Relaxed surfaces of RhV2Ga2Co3 (Pn-3m)

Miller indices refer to the conventional cell with roughly a = 5.8 Å. A slab's termination, or an adsorbate's site, needn't be the most stable one. Unless it was free, the lattice is the bulk crystal's, which may come from another functional.

A (110) slab (18 Co, 12 Ga, 6 Rh and 12 V atoms, net moment 13.6 μB), relaxed in r2SCAN with the first 16 atoms held:
48
Lattice="5.8176 0 0 0 8.2274 0 0 0 24.8442" pbc="T T F"
Co 1.454 0 11.394
Rh 4.363 0 11.394
Ga 0 2.057 11.394
V 2.909 2.057 11.394
Rh 1.454 4.114 11.394
Co 4.363 4.114 11.394
Ga 0 6.171 11.394
V 2.909 6.171 11.394
V 0 0 13.451
Ga 2.909 0 13.451
Co 1.454 2.057 13.451
Co 4.363 2.057 13.451
V 0 4.114 13.451
Ga 2.909 4.114 13.451
Co 1.454 6.171 13.451
Co 4.363 6.171 13.451
Ga 0 2.057 7.155
Ga 0 6.171 7.155
Rh 1.443 0 7.321
V 2.909 2.057 7.345
Rh 4.375 4.114 7.321
V 2.909 6.171 7.345
Co 4.365 0 7.433
Co 1.453 4.114 7.433
V 0.007 0 9.271
Co 4.375 2.03 9.337
Co 1.443 2.084 9.337
V 5.811 4.114 9.271
Co 1.443 6.144 9.337
Co 4.375 6.197 9.337
Ga 2.867 0 9.359
Ga 2.95 4.114 9.359
Rh 1.471 0 15.528
Co 4.363 0 15.495
Ga 0 2.057 15.456
Co 1.454 4.114 15.495
Rh 4.346 4.114 15.528
Ga 0 6.171 15.456
V 2.909 2.057 15.57
V 2.909 6.171 15.57
Co 4.367 2.046 17.424
Co 1.45 2.068 17.424
Co 1.45 6.16 17.424
Co 4.367 6.181 17.424
V 5.749 0 17.566
V 0.068 4.114 17.566
Ga 2.948 0 17.701
Ga 2.87 4.114 17.701

A (211) slab (30 Co, 20 Ga, 10 Rh and 20 V atoms, net moment 22.2 μB), relaxed in r2SCAN with the first 32 atoms held:
80
Lattice="8.2274 0 0 0 10.0764 0 0 0 25.2477" pbc="T T F"
Co 2.057 0.84 10.843
Co 6.171 0.84 10.843
V 2.057 3.359 10.843
V 6.171 3.359 10.843
Co 2.057 5.878 10.843
Co 6.171 5.878 10.843
Ga 2.057 8.397 10.843
Ga 6.171 8.397 10.843
Ga 0 1.679 12.03
Ga 4.114 1.679 12.03
Co 0 4.199 12.03
Rh 4.114 4.199 12.03
V 0 6.718 12.03
V 4.114 6.718 12.03
Co 0 9.237 12.03
Rh 4.114 9.237 12.03
V 2.057 0 13.218
V 6.171 0 13.218
Co 2.057 2.519 13.218
Co 6.171 2.519 13.218
Ga 2.057 5.038 13.218
Ga 6.171 5.038 13.218
Co 2.057 7.557 13.218
Co 6.171 7.557 13.218
Rh 0 0.84 14.405
Co 4.114 0.84 14.405
V 0 3.359 14.405
V 4.114 3.359 14.405
Rh 0 5.878 14.405
Co 4.114 5.878 14.405
Ga 0 8.397 14.405
Ga 4.114 8.397 14.405
Ga 0 8.294 7.239
Rh 4.114 5.812 7.327
Ga 4.114 8.277 7.27
Rh 4.114 0.662 7.363
V 4.114 3.272 7.416
V 0 3.371 7.365
Co 0 5.851 7.491
Co 0 0.611 7.586
V 2.066 6.707 8.331
V 6.162 6.707 8.331
Ga 2.067 1.621 8.364
Ga 6.16 1.621 8.364
Co 2.039 4.151 8.445
Co 6.189 4.151 8.445
Co 2.062 9.135 8.513
Co 6.165 9.135 8.513
V 0 10.054 9.627
V 4.114 10.069 9.57
Rh 0 2.518 9.659
Co 4.114 2.541 9.668
Ga 0 5.035 9.736
Ga 4.114 5.076 9.659
Rh 0 7.549 9.704
Co 4.114 7.594 9.718
Ga 2.089 1.724 15.543
Ga 6.138 1.724 15.543
Co 2.071 4.216 15.53
Co 6.157 4.216 15.53
Co 2.048 9.273 15.504
Co 6.179 9.273 15.504
V 2.061 6.744 15.613
V 6.166 6.744 15.613
Co 0 7.626 16.731
Co 0 2.563 16.785
Rh 4.114 7.649 16.807
V 4.114 0.012 16.908
Rh 4.114 2.565 16.887
Ga 0 5.067 16.872
Ga 4.114 5.069 16.857
V 0 10.041 16.928
Co 2.043 6.082 17.658
Co 6.184 6.082 17.658
Co 2.031 0.853 17.766
Co 6.197 0.853 17.766
V 1.965 3.457 17.839
V 6.262 3.457 17.839
Ga 1.992 8.519 17.932
Ga 6.235 8.519 17.932

A (111) slab (24 Co, 16 Ga, 8 Rh and 16 V atoms, net moment 18.5 μB), relaxed in r2SCAN with the first 20 atoms held:
64
Lattice="8.2274 0 0 4.1137 7.1251 0 0 0 27.9952" pbc="T T F"
Co 2.057 1.188 12.318
Co 6.171 1.188 12.318
Co 4.114 4.75 12.318
Rh 8.227 4.75 12.318
Ga 4.114 2.375 13.158
Ga 8.227 2.375 13.158
Ga 6.171 5.938 13.158
Ga 10.284 5.938 13.158
Rh 0 0 13.998
Co 4.114 0 13.998
Co 2.057 3.563 13.998
Co 6.171 3.563 13.998
V 2.057 1.188 14.837
V 6.171 1.188 14.837
V 4.114 4.75 14.837
V 8.227 4.75 14.837
Rh 4.114 2.375 15.677
Co 8.227 2.375 15.677
Co 6.171 5.938 15.677
Co 10.284 5.938 15.677
Rh 8.05 4.648 7.329
Co 2.145 1.238 7.551
V 4.178 2.412 8.127
V 8.203 2.425 8.226
V 6.201 5.891 8.226
V 10.207 5.893 8.187
Rh 0.014 0.008 8.849
Co 3.999 0.033 8.924
Co 2.028 3.446 8.924
Co 6.178 3.567 9.069
Ga 6.16 1.144 9.7
Ga 4.07 4.763 9.7
Ga 8.282 4.781 9.788
Ga 2.012 1.162 9.928
Co 8.185 2.395 10.649
Co 6.167 5.891 10.649
Rh 4.142 2.392 10.661
Co 10.305 5.949 10.664
V 12.329 7.118 11.432
V 4.126 0.007 11.461
V 2.069 3.569 11.461
V 6.169 3.562 11.488
Ga 6.175 3.565 16.508
Ga 10.279 3.569 16.481
Ga 8.23 7.118 16.481
Ga 0 0 16.557
Co 2.084 1.203 17.295
Co 6.146 1.191 17.299
Co 4.104 4.727 17.299
Rh 8.232 4.753 17.329
V 8.226 2.368 18.207
V 6.164 5.94 18.207
V 4.108 2.372 18.36
V 10.279 5.935 18.36
Co 4.135 0.009 18.893
Co 6.137 3.543 18.944
Co 2.075 3.577 18.893
Rh 12.276 7.087 19.05
Ga 2.132 1.231 19.813
Ga 6.067 1.219 19.806
Ga 4.089 4.645 19.806
Ga 8.258 4.768 19.894
Co 8.193 2.352 20.283
Co 6.133 5.919 20.283

A (221) slab (36 Co, 24 Ga, 12 Rh and 24 V atoms, net moment 26 μB), relaxed in r2SCAN with the first 36 atoms held:
96
Lattice="8.2274 0 0 4.1137 12.341 0 0 0 27.1648" pbc="T T F"
Ga 4.114 5.485 11.643
Ga 8.227 5.485 11.643
V 6.171 11.655 11.643
V 10.284 11.655 11.643
Rh 4.114 0.686 12.128
Co 8.227 0.686 12.128
Co 6.171 6.856 12.128
Co 10.284 6.856 12.128
Ga 2.057 2.057 12.613
Ga 6.171 2.057 12.613
V 4.114 8.227 12.613
V 8.227 8.227 12.613
Co 4.114 3.428 13.098
Rh 8.227 3.428 13.098
Co 6.171 9.599 13.098
Co 10.284 9.599 13.098
V 2.057 4.799 13.582
V 6.171 4.799 13.582
Ga 4.114 10.97 13.582
Ga 8.227 10.97 13.582
Co 2.057 0 14.067
Co 6.171 0 14.067
Rh 4.114 6.171 14.067
Co 8.227 6.171 14.067
V 4.114 1.371 14.552
V 8.227 1.371 14.552
Ga 6.171 7.542 14.552
Ga 10.284 7.542 14.552
Co 2.057 2.742 15.037
Co 6.171 2.742 15.037
Co 4.114 8.913 15.037
Rh 8.227 8.913 15.037
Ga 4.114 4.114 15.522
Ga 8.227 4.114 15.522
V 6.171 10.284 15.522
V 10.284 10.284 15.522
Rh 8.227 11.867 7.31
Co 4.114 11.651 7.584
V 2.1 0.721 7.891
V 6.128 0.721 7.891
Rh 8.227 2.098 8.293
Co 4.114 2.109 8.427
Ga 2.042 3.533 8.615
Ga 6.185 3.533 8.615
V 4.114 9.521 8.76
V 8.227 9.688 8.813
Co 6.089 11.022 9.189
Co 10.366 11.022 9.189
Rh 4.114 4.797 9.258
Co 8.227 4.789 9.336
Ga 8.227 12.29 9.725
Ga 8.227 0.097 9.816
V 2.067 6.155 9.753
V 6.16 6.155 9.753
Rh 8.227 7.488 10.119
Co 2.093 1.418 10.212
Co 6.134 1.418 10.212
Co 4.114 7.506 10.235
V 4.114 2.792 10.649
V 8.227 2.78 10.612
Ga 6.189 8.885 10.572
Ga 10.266 8.885 10.572
Co 2.037 4.125 11.148
Co 6.191 4.125 11.148
Rh 4.114 10.257 11.186
Co 8.227 10.257 11.194
Co 2.066 5.5 15.961
Co 6.162 5.5 15.961
Rh 4.114 11.616 16.008
Co 8.227 11.637 15.991
Ga 2.061 0.679 16.434
Ga 6.166 0.679 16.434
V 4.114 6.917 16.648
V 8.227 6.886 16.641
Rh 4.114 2.039 16.936
Co 8.227 1.998 16.913
Co 6.175 8.22 16.869
Co 10.28 8.22 16.869
V 2.051 3.426 17.465
V 6.177 3.426 17.465
Ga 4.114 9.494 17.542
Ga 8.227 9.561 17.591
Co 6.18 10.984 17.821
Co 10.274 10.984 17.821
Co 4.114 4.804 17.869
Rh 8.227 4.856 17.936
Ga 2.14 6.216 18.343
Ga 6.088 6.216 18.343
V 8.227 0.031 18.431
V 8.227 12.253 18.371
Co 2.043 1.309 18.775
Co 6.185 1.309 18.775
Ga 8.227 2.62 19.389
Ga 4.114 2.666 19.435
Co 2.058 4.016 19.478
Co 6.169 4.016 19.478
